Relaxed structures from a DFT study of these cases:
- solid Ru(C5Me5)(C5H7N2) (C5H7N2 has SMILES Cc1cc(C)[n-]n1); molecular crystal, 4 formula units per primitive cell
- gaseous Ru(C5Me5)(C5H7N2) (C5H7N2 has SMILES Cc1cc(C)[n-]n1); 4 formula units per primitive cell

They can include metastable forms, forms that only their symmetry keeps from distorting, and reference structures, such as a clean host or a free molecule. Many lattices were held, and may come from another functional.

The crystal (RuC15H22N2), relaxed in rev-vdW-DF2 with the lattice free:
{"group": "P2_12_12_1", "cell": {"a": 10.665, "b": 10.807, "c": 12.183}, "sites": [["C", "4a", 0.0311, 0.6771, 0.1679], ["C", "4a", 0.042, 0.2614, 0.2688], ["C", "4a", 0.0455, 0.2213, 0.7262], ["C", "4a", 0.1112, 0.7531, 0.1025], ["C", "4a", 0.1132, 0.6271, 0.4978], ["C", "4a", 0.1327, 0.9247, 0.5165], ["C", "4a", 0.143, 0.2349, 0.1874], ["C", "4a", 0.1472, 0.2225, 0.8109], ["C", "4a", 0.1565, 0.9845, 0.8517], ["C", "4a", 0.1858, 0.4619, 0.8205], ["C", "4a", 0.1982, 0.7099, 0.4334], ["C", "4a", 0.1986, 0.1153, 0.8656], ["C", "4a", 0.2045, 0.7162, 0.0172], ["C", "4a", 0.2065, 0.843, 0.4413], ["C", "4a", 0.2108, 0.3307, 0.8527], ["H", "4a", 0.0267, 0.6754, 0.5222], ["H", "4a", 0.0282, 0.5764, 0.1735], ["H", "4a", 0.0483, 0.7255, 0.7353], ["H", "4a", 0.0484, 0.8771, 0.5474], ["H", "4a", 0.0495, 0.1364, 0.6765], ["H", "4a", 0.0536, 0.3007, 0.67], ["H", "4a", 0.0854, 0.5454, 0.4497], ["H", "4a", 0.0906, 0.9585, 0.9179], ["H", "4a", 0.1023, 0.0098, 0.4744], ["H", "4a", 0.1099, 0.9705, 0.7721], ["H", "4a", 0.1179, 0.5052, 0.8773], ["H", "4a", 0.1321, 0.1409, 0.154], ["H", "4a", 0.1394, 0.3019, 0.1194], ["H", "4a", 0.1457, 0.4675, 0.7373], ["H", "4a", 0.1595, 0.5945, 0.5739], ["H", "4a", 0.1616, 0.7147, 0.9348], ["H", "4a", 0.1903, 0.9536, 0.5875], ["H", "4a", 0.2166, 0.2181, 0.5152], ["H", "4a", 0.2275, 0.4827, 0.3217], ["H", "4a", 0.2364, 0.9203, 0.8563], ["H", "4a", 0.2366, 0.2415, 0.2257], ["H", "4a", 0.2415, 0.6231, 0.0341], ["N", "4a", 0.0078, 0.3825, 0.2951], ["N", "4a", 0.0868, 0.8776, 0.1254], ["Ru", "4a", 0.1547, 0.7884, 0.2748]]}

A free molecule (15 C, 22 H, 2 N and 1 Ru atoms), relaxed in rev-vdW-DF2:
40
pbc="F F F"
H -2.731 -3.606 0.626
H -3.112 -2.041 -0.135
H -2.672 -2.115 1.597
H 1.957 -1.812 -2.605
H 2.441 -3.37 -1.887
H 3.054 -1.85 -1.192
H -1.317 2.522 -2.458
H -2.117 0.952 -2.219
H -0.523 1.025 -2.998
H -3.176 0.828 -0.222
H -3.012 2.324 0.724
H -2.927 0.744 1.534
H 1.705 1.064 -2.607
H 2.245 2.571 -1.832
H 2.941 1.013 -1.333
H -0.478 2.227 3.336
H 0.394 0.677 3.451
H -1.352 0.687 3.15
H 2.749 2.379 1.761
H 3.256 0.906 0.9
H 2.425 0.773 2.46
H -0.859 -2.328 -1.989
N -0.053 -2.337 1.263
N 1.2 -2.28 0.653
C -2.465 -2.536 0.603
C 2.177 -2.324 -1.657
C -1.143 1.461 -2.202
C -2.642 1.288 0.622
C 2.01 1.507 -1.648
C -0.41 1.205 2.92
C 2.458 1.341 1.519
C -0.385 -2.307 -1.011
C -1.024 -2.36 0.263
C 1.012 -2.267 -0.728
C -0.484 1.337 -0.864
C -1.161 1.266 0.411
C 0.939 1.365 -0.614
C -0.155 1.245 1.447
C 1.14 1.306 0.815
Ru 0.097 -0.48 0.151

A free molecule (15 C, 22 H, 2 N and 1 Ru atoms), relaxed in rev-vdW-DF2:
40
pbc="F F F"
H -2.876 -2.048 1.284
H -2.855 -3.548 0.326
H -3.114 -1.985 -0.489
H 2.201 -1.855 -2.365
H 2.579 -3.415 -1.592
H 3.131 -1.901 -0.836
H -2.378 2.288 2.202
H -1.903 0.686 2.815
H -2.986 0.814 1.414
H 1.937 0.726 2.876
H 0.267 0.685 3.466
H 1.077 2.25 3.208
H -3.042 0.908 -0.831
H -2.486 2.481 -1.445
H -2.034 0.983 -2.292
H 3.13 2.423 0.258
H 3.173 0.965 -0.76
H 3.216 0.812 1.009
H 0.918 2.564 -2.646
H 0.101 1.036 -3.046
H 1.804 1.027 -2.542
H -0.673 -2.326 -2.07
N -0.24 -2.33 1.252
N 1.074 -2.298 0.788
C -2.566 -2.484 0.323
C 2.306 -2.364 -1.396
C -2.106 1.26 1.9
C 0.961 1.227 2.808
C -2.191 1.426 -1.298
C 2.775 1.38 0.178
C 0.828 1.5 -2.363
C -0.312 -2.306 -1.045
C -1.092 -2.339 0.148
C 1.044 -2.287 -0.605
C -0.922 1.266 0.987
C 0.463 1.254 1.398
C -0.96 1.326 -0.454
C 1.28 1.32 0.21
C 0.404 1.359 -0.935
Ru 0.068 -0.48 0.16
